Relaxed structures: P-3m1 CaO2H2(0001) on R-3 In6WO12(0001)

7 cells of CaO2H2(0001) on 1 of In6WO12(0001), with [5-4-10] along [11-20]; the film is strained by +0.5% and +0.5% in the plane and −0.3% along its normal. The learned potential PET-MAD placed the film on the substrate, for up to three pairs of terminations. DFT then relaxed up to 6 Å on each side of the interface, with the rest of the substrate held and the rest of the film rigid, and the same atoms of each slab alone.

The interface (28 Ca, 56 H, 42 In, 140 O and 7 W atoms), relaxed in r2SCAN+rVV10:
273
Lattice="9.4966 0 0 -4.7483 8.2243 0 0 0 53.76" pbc="T T F"
O 0.8 1.418 6.93
O -3.926 6.826 6.927
O 3.121 8.218 6.926
O 4.019 0.945 7.367
O 6.669 3.01 7.367
O 3.556 4.273 7.367
W -0.002 0.002 7.749
In 6.158 1.032 7.836
In 2.56 2.374 7.838
In 5.523 4.821 7.835
In -0.98 3.371 8.275
In 2.317 5.691 8.277
In -1.34 7.387 8.277
O 1.05 3.849 8.423
O -1.943 5.39 8.42
O 0.891 7.212 8.421
O 1.649 0.221 9.041
O 8.487 1.318 9.043
O 4.113 6.69 9.041
O 5.621 1.386 9.915
O 3.136 2.664 9.916
O 5.486 4.176 9.915
O -0.857 3.708 10.441
O 1.967 5.63 10.444
O -1.109 7.113 10.443
In 1.323 3.699 10.756
In -2.208 5.228 10.756
In 0.884 7.524 10.756
W 4.748 2.743 10.998
In 2.179 0.272 11.143
In 8.172 1.753 11.145
In 3.894 6.205 11.144
O 0.847 1.809 11.527
O -3.605 6.588 11.527
O 2.759 8.055 11.526
O 4.088 1.276 12.021
O 6.347 2.902 12.021
O 3.809 4.046 12.021
O 0.939 4.178 12.884
O -1.599 5.322 12.884
O 0.66 6.948 12.884
O 1.984 0.163 13.395
O 8.363 1.636 13.395
O 3.898 6.425 13.395
In 0.864 2.054 13.747
In -3.401 6.449 13.747
In 2.537 7.945 13.747
W 0 5.483 13.944
In 3.885 0.687 14.14
In 6.959 3.021 14.14
In 3.401 4.517 14.14
O 5.882 1.105 14.493
O 2.764 2.578 14.493
O 5.599 4.541 14.493
O -0.66 4.018 15.004
O 1.599 5.644 15.004
O -0.939 6.787 15.004
O 0.66 1.465 15.867
O -3.809 6.92 15.867
O 3.149 8.063 15.867
O 3.898 0.942 16.378
O 6.732 2.905 16.378
O 3.615 4.378 16.378
In 6.096 0.966 16.73
In 2.537 2.462 16.73
In 5.612 4.796 16.73
W 0 0 16.927
In -0.864 3.428 17.123
In 2.211 5.762 17.123
In -1.347 7.258 17.123
O 1.133 3.846 17.476
O -1.984 5.319 17.476
O 0.851 7.283 17.476
O 1.599 0.161 17.987
O 8.558 1.304 17.987
O 4.088 6.759 17.987
O 5.687 1.437 18.849
O 3.149 2.58 18.849
O 5.408 4.207 18.849
O -0.851 3.683 19.361
O 1.984 5.646 19.361
O -1.133 7.119 19.361
In 1.347 3.708 19.713
In -2.211 5.204 19.713
In 0.864 7.537 19.713
W 4.748 2.741 19.91
In 2.211 0.279 20.106
In 8.149 1.775 20.106
In 3.885 6.17 20.106
O 0.851 1.8 20.458
O -3.615 6.588 20.458
O 2.764 8.061 20.458
O 4.088 1.276 20.97
O 6.347 2.902 20.97
O 3.809 4.046 20.97
O 0.902 4.146 21.847
O 0.724 6.884 21.847
O -1.618 5.334 21.864
O 1.994 0.16 22.314
O 8.346 1.662 22.311
O 3.882 6.398 22.337
In 0.86 2.019 22.667
In -3.402 6.431 22.684
In 2.576 7.977 22.666
W 0.036 5.471 22.925
In 3.864 0.708 23.09
In 6.936 3.027 23.081
In 3.375 4.532 23.135
O 5.862 1.117 23.405
O 2.774 2.59 23.425
O 5.534 4.493 23.459
O -0.858 6.855 23.942
O -0.802 4.033 23.971
O 1.546 5.479 24.058
O 0.677 1.438 24.719
O 3.164 8.106 24.714
O -3.707 6.877 24.755
O 3.889 0.981 25.424
O 6.61 2.837 25.502
In 6.11 0.812 25.56
In 2.416 2.441 25.592
O 3.613 4.289 25.564
In 5.615 4.875 25.616
W 9.49 0.002 25.919
In -0.908 3.412 26.048
In -1.405 7.202 26.007
O 1.068 3.737 26.521
O -1.994 5.246 26.501
In 2.143 5.652 26.458
O 0.762 7.254 26.49
O 1.623 0.075 26.833
O 8.608 1.321 26.842
O 4.04 6.721 26.757
H 5.106 3.428 28.199
H -1.876 5.705 28.288
H 1.014 8.051 28.257
H 2.084 1.013 28.383
H 1.509 4.351 28.352
H 4.359 7.076 28.425
H -0.872 2.024 28.453
O 1.924 5.183 28.638
O 5.129 3.635 29.137
O 5.805 0.157 29.168
O -1.686 5.986 29.198
O 2.351 1.332 29.259
O -0.936 2.49 29.301
O 4.441 7.208 29.381
Ca 0.35 6.392 30.202
Ca 4.419 1.658 30.269
Ca 7.154 4.001 30.322
Ca 3.781 5.203 30.264
Ca 7.782 0.471 30.398
Ca -3.026 7.504 30.37
Ca 0.994 2.683 30.528
O 3.064 3.26 31.41
O -0.261 4.433 31.402
O 2.336 6.675 31.433
O -0.962 7.915 31.442
O 6.42 2.063 31.485
O 5.783 5.517 31.485
O 0.331 0.8 31.602
H 6.372 2.05 32.447
H 3.118 3.281 32.373
H -0.252 4.527 32.362
H 5.715 5.51 32.446
H 2.283 6.608 32.393
H -0.899 7.86 32.402
H 0.336 0.789 32.565
H 5.788 0.049 32.985
H 2.413 1.168 32.987
H -1.057 2.398 32.986
H 5.125 3.582 32.985
H 1.712 4.731 32.984
H -1.762 5.93 32.986
H 4.377 7.105 32.985
O 5.764 0.047 33.948
O 2.372 1.222 33.948
O -1.02 2.397 33.948
O 5.085 3.572 33.948
O 1.694 4.747 33.948
O -1.698 5.921 33.948
O 4.407 7.096 33.948
Ca 7.799 0.438 35.089
Ca 4.407 1.613 35.089
Ca 1.015 2.788 35.089
Ca 7.12 3.963 35.089
Ca 3.729 5.138 35.089
Ca 0.337 6.313 35.089
Ca -3.055 7.488 35.089
O 0.336 0.829 36.231
O 6.441 2.004 36.231
O 3.049 3.179 36.231
O -0.342 4.354 36.231
O 5.763 5.529 36.231
O 2.371 6.704 36.231
O -1.021 7.878 36.231
H 0.335 0.83 37.198
H 6.44 2.005 37.198
H 3.048 3.18 37.198
H -0.344 4.355 37.198
H 5.762 5.53 37.198
H 2.37 6.705 37.198
H -1.022 7.88 37.198
H 5.765 0.048 37.698
H 2.373 1.223 37.698
H -1.019 2.398 37.698
H 5.086 3.573 37.698
H 1.695 4.748 37.698
H -1.697 5.923 37.698
H 4.408 7.098 37.698
O 5.764 0.047 38.665
O 2.372 1.222 38.665
O -1.02 2.397 38.665
O 5.085 3.572 38.665
O 1.694 4.747 38.665
O -1.698 5.921 38.665
O 4.407 7.096 38.665
Ca 7.799 0.438 39.806
Ca 4.407 1.613 39.806
Ca 1.015 2.788 39.806
Ca 7.12 3.963 39.806
Ca 3.729 5.138 39.806
Ca 0.337 6.313 39.806
Ca -3.055 7.488 39.806
O 0.336 0.829 40.948
O 6.441 2.004 40.948
O 3.049 3.179 40.948
O -0.342 4.354 40.948
O 5.763 5.529 40.948
O 2.371 6.704 40.948
O -1.021 7.878 40.948
H 0.335 0.832 41.91
H 6.44 2.007 41.91
H 3.048 3.182 41.91
H -0.343 4.357 41.91
H 5.762 5.532 41.91
H 2.37 6.706 41.91
H -1.022 7.881 41.91
H 5.764 0.06 42.486
H 2.373 1.235 42.486
H -1.019 2.41 42.486
H 5.086 3.584 42.486
H 1.694 4.759 42.486
H -1.697 5.934 42.486
H 4.408 7.109 42.486
O 5.771 0.06 43.448
O 2.379 1.235 43.448
O -1.013 2.41 43.448
O 5.092 3.585 43.448
O 1.701 4.76 43.448
O -1.691 5.934 43.448
O 4.414 7.109 43.448
Ca 7.806 0.452 44.591
Ca 4.414 1.627 44.591
Ca 1.022 2.802 44.591
Ca 7.127 3.977 44.591
Ca 3.736 5.152 44.591
Ca 0.344 6.327 44.591
Ca -3.048 7.501 44.591
O 0.343 0.842 45.718
O 6.448 2.016 45.718
O 3.056 3.191 45.718
O -0.335 4.366 45.718
O 5.77 5.541 45.718
O 2.378 6.716 45.718
O -1.014 7.891 45.718
H 0.34 0.852 46.676
H 6.445 2.026 46.676
H 3.053 3.201 46.676
H -0.338 4.376 46.676
H 5.767 5.551 46.676
H 2.375 6.726 46.676
H -1.017 7.901 46.676

The strained slab of P-3m1 CaO2H2(0001) alone (28 Ca, 56 H and 56 O atoms), relaxed in r2SCAN+rVV10:
140
Lattice="9.4966 0 0 -4.7483 8.2243 0 0 0 32" pbc="T T F"
H 5.73 0.007 6.783
H 2.339 1.181 6.783
H -1.053 2.357 6.783
H 5.052 3.531 6.783
H 1.66 4.706 6.783
H -1.731 5.881 6.783
H 4.374 7.056 6.783
O 5.728 0.01 7.742
O 2.336 1.185 7.742
O -1.055 2.36 7.742
O 5.05 3.535 7.742
O 1.658 4.71 7.742
O -1.734 5.885 7.742
O 4.371 7.059 7.742
Ca 7.763 0.401 8.871
Ca 4.372 1.576 8.871
Ca 0.98 2.751 8.871
Ca 7.085 3.926 8.871
Ca 3.693 5.101 8.871
Ca 0.301 6.276 8.871
Ca -3.09 7.451 8.871
O 0.301 0.793 10.007
O 6.406 1.968 10.007
O 3.014 3.143 10.007
O -0.377 4.318 10.007
O 5.728 5.493 10.007
O 2.336 6.668 10.007
O -1.056 7.842 10.007
H 0.302 0.789 10.971
H 6.407 1.964 10.971
H 3.015 3.139 10.971
H -0.377 4.314 10.971
H 5.728 5.488 10.971
H 2.337 6.663 10.971
H -1.055 7.838 10.971
H 2.33 1.173 11.536
H -1.062 2.348 11.536
H 5.043 3.523 11.536
H 1.652 4.698 11.536
H -1.74 5.873 11.536
H 4.365 7.048 11.536
H 0.973 8.223 11.536
O 2.327 1.174 12.5
O -1.065 2.349 12.5
O 5.04 3.523 12.5
O 1.648 4.698 12.5
O -1.743 5.873 12.5
O 4.362 7.048 12.5
O 0.97 8.223 12.5
Ca 7.753 0.39 13.642
Ca 4.362 1.565 13.642
Ca 0.97 2.74 13.642
Ca 7.075 3.915 13.642
Ca 3.683 5.09 13.642
Ca 0.292 6.265 13.642
Ca -3.1 7.439 13.642
O 0.291 0.781 14.783
O 6.396 1.956 14.783
O 3.004 3.131 14.783
O -0.388 4.306 14.783
O 5.717 5.48 14.783
O 2.326 6.655 14.783
O -1.066 7.83 14.783
H 0.289 0.782 15.75
H 6.394 1.957 15.75
H 3.003 3.132 15.75
H -0.389 4.307 15.75
H 5.716 5.482 15.75
H 2.324 6.657 15.75
H -1.067 7.832 15.75
H 5.719 0 16.25
H 2.328 1.175 16.25
H -1.064 2.35 16.25
H 5.041 3.525 16.25
H 1.649 4.7 16.25
H -1.742 5.875 16.25
H 4.363 7.05 16.25
O 2.327 1.174 17.217
O -1.065 2.349 17.217
O 5.04 3.523 17.217
O 1.648 4.698 17.217
O -1.743 5.873 17.217
O 4.362 7.048 17.217
O 0.97 8.223 17.217
Ca 7.753 0.39 18.359
Ca 4.362 1.565 18.359
Ca 0.97 2.74 18.359
Ca 7.075 3.915 18.359
Ca 3.683 5.09 18.359
Ca 0.292 6.265 18.359
Ca -3.1 7.439 18.359
O 0.291 0.781 19.5
O 6.396 1.956 19.5
O 3.004 3.131 19.5
O -0.388 4.306 19.5
O 5.717 5.48 19.5
O 2.326 6.655 19.5
O -1.066 7.83 19.5
H 0.29 0.784 20.462
H 6.395 1.959 20.462
H 3.003 3.134 20.462
H -0.389 4.309 20.462
H 5.716 5.483 20.462
H 2.325 6.658 20.462
H -1.067 7.833 20.462
H 5.719 0.012 21.039
H 2.327 1.187 21.039
H -1.064 2.361 21.039
H 5.041 3.536 21.039
H 1.649 4.711 21.039
H -1.743 5.886 21.039
H 4.362 7.061 21.039
O 5.725 0.012 22
O 2.334 1.187 22
O -1.058 2.362 22
O 5.047 3.537 22
O 1.655 4.711 22
O -1.736 5.886 22
O 4.369 7.061 22
Ca 7.76 0.404 23.143
Ca 4.369 1.579 23.143
Ca 0.977 2.754 23.143
Ca 7.082 3.929 23.143
Ca 3.69 5.103 23.143
Ca 0.299 6.278 23.143
Ca -3.093 7.453 23.143
O 0.298 0.793 24.271
O 6.403 1.968 24.271
O 3.011 3.143 24.271
O -0.381 4.318 24.271
O 5.724 5.493 24.271
O 2.333 6.668 24.271
O -1.059 7.843 24.271
H 0.295 0.803 25.229
H 6.4 1.978 25.229
H 3.008 3.153 25.229
H -0.384 4.328 25.229
H 5.721 5.503 25.229
H 2.33 6.678 25.229
H -1.062 7.853 25.229
